Relaxed structures: Im-3m Na(110) on P63/mmc Ti(10-11)

5 cells of Na(110) on 4 of Ti(10-11), with [1-10] along [1-210]; the film is strained by +1.1% and −0.9% in the plane and −0.2% along its normal. The learned potential PET-MAD placed the film on the substrate, for up to three pairs of terminations. DFT then relaxed up to 6 Å on each side of the interface, with the rest of the substrate held and the rest of the film rigid, and the same atoms of each slab alone.

The interface (Na20Ti48), relaxed in r2SCAN+rVV10:
68
Lattice="5.86 0 0 -2.93 10.5726 0 0 0 35.84" pbc="T T F"
Ti -0.009 5.172 6.53
Ti 2.921 5.172 6.53
Ti -1.473 10.459 6.53
Ti 1.456 10.459 6.53
Ti 1.454 2.736 6.915
Ti 4.384 2.736 6.915
Ti -0.011 8.022 6.915
Ti 2.919 8.022 6.915
Ti 0.001 1.008 8.557
Ti 2.931 1.008 8.557
Ti -1.464 6.294 8.557
Ti 1.466 6.294 8.557
Ti -0.004 3.883 8.989
Ti 2.926 3.883 8.989
Ti -1.469 9.17 8.989
Ti 1.461 9.17 8.989
Ti 1.464 2.244 10.823
Ti 4.394 2.244 10.823
Ti -0.001 7.53 10.823
Ti 2.929 7.53 10.823
Ti 1.465 5.09 11.191
Ti 4.395 5.09 11.191
Ti 0 10.376 11.191
Ti 2.93 10.376 11.191
Ti 0 3.461 13.046
Ti 2.93 3.461 13.046
Ti -1.465 8.748 13.046
Ti 1.465 8.748 13.046
Ti 1.455 1.016 13.392
Ti 4.388 1.015 13.412
Ti 0.002 6.302 13.402
Ti 2.935 6.302 13.401
Ti 1.468 4.713 15.277
Ti 4.402 4.696 15.295
Ti -0.024 9.998 15.284
Ti 2.934 9.99 15.294
Ti -0.013 2.262 15.632
Ti 2.894 2.272 15.634
Ti -1.456 7.544 15.631
Ti 1.477 7.564 15.634
Ti 4.377 0.575 17.413
Ti 1.458 0.59 17.513
Ti 0.001 5.878 17.451
Ti 2.952 5.854 17.457
Ti 1.407 3.443 17.722
Ti 0.022 8.693 17.717
Ti 4.357 3.379 17.752
Ti 2.96 8.709 17.757
Na 5.158 0.622 20.396
Na 1.943 6.885 20.397
Na -0.877 4.983 20.474
Na 2.285 2.555 20.586
Na -0.881 9.18 20.642
Na 5.086 2.721 23.489
Na 2.137 4.848 23.535
Na 2.127 9.069 23.482
Na -0.804 6.952 23.584
Na 2.144 0.614 23.662
Na 5.057 0.61 26.604
Na 2.127 2.725 26.604
Na -0.803 4.839 26.604
Na 2.127 6.954 26.604
Na -0.803 9.068 26.604
Na 2.127 0.614 29.553
Na 5.057 2.729 29.553
Na 2.127 4.843 29.553
Na -0.803 6.958 29.553
Na 2.127 9.072 29.553

The strained slab of Im-3m Na(110) alone (Na20), relaxed in r2SCAN+rVV10:
20
Lattice="5.86 0 0 -2.93 10.5726 0 0 0 22.4" pbc="T T F"
Na 5.039 0.607 6.811
Na 2.141 2.725 6.795
Na -0.792 4.822 6.834
Na 2.13 6.948 6.793
Na -0.76 9.03 6.786
Na 2.134 0.631 9.723
Na 5.077 2.739 9.746
Na 2.115 4.854 9.733
Na -0.821 6.958 9.703
Na 2.135 9.063 9.719
Na 5.056 0.609 12.664
Na 2.126 2.723 12.664
Na -0.804 4.838 12.664
Na 2.126 6.952 12.664
Na -0.804 9.067 12.664
Na 2.126 0.613 15.614
Na 5.056 2.728 15.614
Na 2.126 4.842 15.614
Na -0.804 6.957 15.614
Na 2.126 9.071 15.614
